Relaxed structures from a DFT study of C substituting for Si at the (011) twin boundary in MnP-type NiSi

They can include metastable forms and reference structures, such as a clean host or a free molecule. Learned potentials proposed many of the starting structures, and made any amorphous part.

A slab (CNi80Si79), relaxed in r2SCAN with the first 24 atoms held:
160
Lattice="5.111 6.4961 0 -5.111 6.4961 0 0 0 40.47" pbc="T T F"
Si -0.293 2.347 19.711
Si 0.298 5.595 19.711
Si -0.293 8.843 19.711
Si 0.298 12.091 19.711
Si -2.95 4.055 20.719
Si 2.161 4.055 20.719
Si -2.156 7.303 20.719
Si 2.955 7.303 20.719
Ni 1.278 2.13 21.662
Ni -1.276 2.772 21.68
Ni -1.273 5.379 21.662
Ni 3.838 5.378 21.662
Ni -3.829 6.02 21.68
Ni 1.282 6.02 21.68
Ni 1.278 8.627 21.662
Ni -1.276 9.268 21.68
Si -0.399 0.802 22.62
Si 0.404 4.05 22.62
Si -0.399 7.298 22.62
Si 0.404 10.546 22.62
Si -2.842 5.568 23.636
Si 2.269 5.568 23.636
Si -2.263 8.816 23.636
Si 2.848 8.816 23.636
Si -2.055 9.063 6.404
Si 2.978 9.098 6.357
C -0.43 3.198 6.507
Si -2.887 5.771 6.49
Si 2.181 5.789 6.455
Ni 1.244 3.826 7.078
Ni 1.296 10.333 7.23
Ni 3.829 7.041 7.281
Ni -1.247 7.129 7.261
Ni 1.382 7.745 7.403
Ni -3.701 7.717 7.499
Ni -1.355 10.954 7.493
Ni -1.284 4.551 7.644
Si 0.404 5.874 8.239
Si -0.329 9.038 8.215
Si 0.367 12.268 8.167
Si -0.329 2.406 8.296
Si 2.215 4.22 9.193
Si -2.213 7.512 9.247
Si 2.866 7.474 9.235
Si -2.908 4.266 9.252
Ni 1.235 2.31 10.036
Ni -1.225 5.575 10.019
Ni 3.876 5.553 10.016
Ni 1.239 8.813 10.003
Ni -1.317 2.898 10.329
Ni -3.807 6.134 10.341
Ni 1.319 6.114 10.367
Ni -1.307 9.382 10.355
Si -0.367 0.945 11.134
Si 0.356 4.187 11.131
Si -0.343 7.445 11.125
Si 0.355 10.694 11.129
Si -2.196 5.822 12.082
Si 2.928 5.816 12.093
Si -2.916 9.067 12.101
Si 2.205 9.06 12.082
Ni -1.241 3.875 12.875
Ni -3.871 7.116 12.886
Ni 1.244 7.117 12.886
Ni -1.236 10.366 12.888
Ni 1.318 4.463 13.211
Ni -1.311 7.71 13.205
Ni 3.795 7.702 13.223
Ni 1.32 10.952 13.209
Si 0.364 2.514 13.995
Si -0.365 5.763 13.997
Si 0.373 9.007 13.995
Si -0.362 12.251 14.002
Si -2.192 4.119 14.958
Si 2.916 4.121 14.965
Si -2.911 7.369 14.961
Si 2.199 7.367 14.967
Ni -1.234 2.173 15.741
Ni -3.868 5.423 15.736
Ni 1.24 5.422 15.738
Ni -1.234 8.671 15.732
Ni 1.317 2.756 16.083
Ni -1.312 6.003 16.083
Ni 3.8 6.003 16.089
Ni 1.319 9.252 16.083
Si 0.371 0.808 16.879
Si -0.365 4.055 16.876
Si 0.368 7.305 16.876
Si -0.361 10.551 16.876
Si -2.902 5.649 17.825
Si 2.207 5.649 17.826
Si -2.203 8.896 17.822
Si 2.908 8.897 17.826
Ni 1.242 3.717 18.599
Ni -1.237 6.965 18.6
Ni 3.874 6.965 18.6
Ni 1.243 10.214 18.6
Ni -1.333 4.27 18.979
Ni -3.772 7.518 18.981
Ni 1.339 7.518 18.98
Ni -1.333 10.766 18.977
Ni -1.216 4.241 24.36
Ni -3.891 7.487 24.354
Ni 1.222 7.486 24.359
Ni -1.214 10.737 24.358
Ni 1.319 3.691 24.739
Ni -1.311 6.938 24.743
Ni 3.798 6.94 24.745
Ni 1.319 10.188 24.745
Si -0.339 2.372 25.511
Si 0.351 5.618 25.518
Si -0.341 8.869 25.512
Si 0.347 12.116 25.516
Si -2.187 4.016 26.469
Si 2.922 4.02 26.466
Si -2.923 7.263 26.465
Si 2.191 7.266 26.47
Ni 1.243 2.715 27.259
Ni -1.237 5.96 27.255
Ni 3.871 5.957 27.27
Ni 1.239 9.214 27.27
Ni -1.315 2.13 27.587
Ni -3.797 5.382 27.596
Ni 1.322 5.386 27.605
Ni -1.32 8.631 27.588
Si 0.351 0.83 28.38
Si -0.344 4.071 28.381
Si 0.344 7.326 28.37
Si -0.36 10.566 28.398
Si -2.187 5.672 29.335
Si -2.908 8.935 29.338
Si 2.207 8.928 29.343
Si 2.926 5.683 29.356
Ni 1.259 4.375 30.138
Ni -1.252 7.607 30.13
Ni 3.874 7.627 30.148
Ni 1.253 10.861 30.109
Ni -1.309 3.792 30.44
Ni -3.781 7.031 30.424
Ni 1.318 7.037 30.409
Ni -1.345 10.286 30.465
Si 0.385 2.501 31.191
Si -0.32 5.714 31.193
Si 0.324 8.976 31.2
Si -0.326 12.205 31.188
Si -2.904 3.914 32.242
Si 2.882 7.179 32.233
Si -2.204 7.142 32.262
Si 2.076 3.917 32.439
Ni -1.207 2.562 32.789
Ni 1.226 5.92 32.847
Ni -3.921 5.834 32.922
Ni -1.231 9.102 32.939
Ni 1.316 1.915 33.085
Ni -1.287 5.228 33.094
Ni 3.811 5.221 33.135
Ni 1.269 8.499 33.162
Si -0.389 0.723 33.844
Si -0.358 7.108 33.881
Si 0.37 10.426 33.9
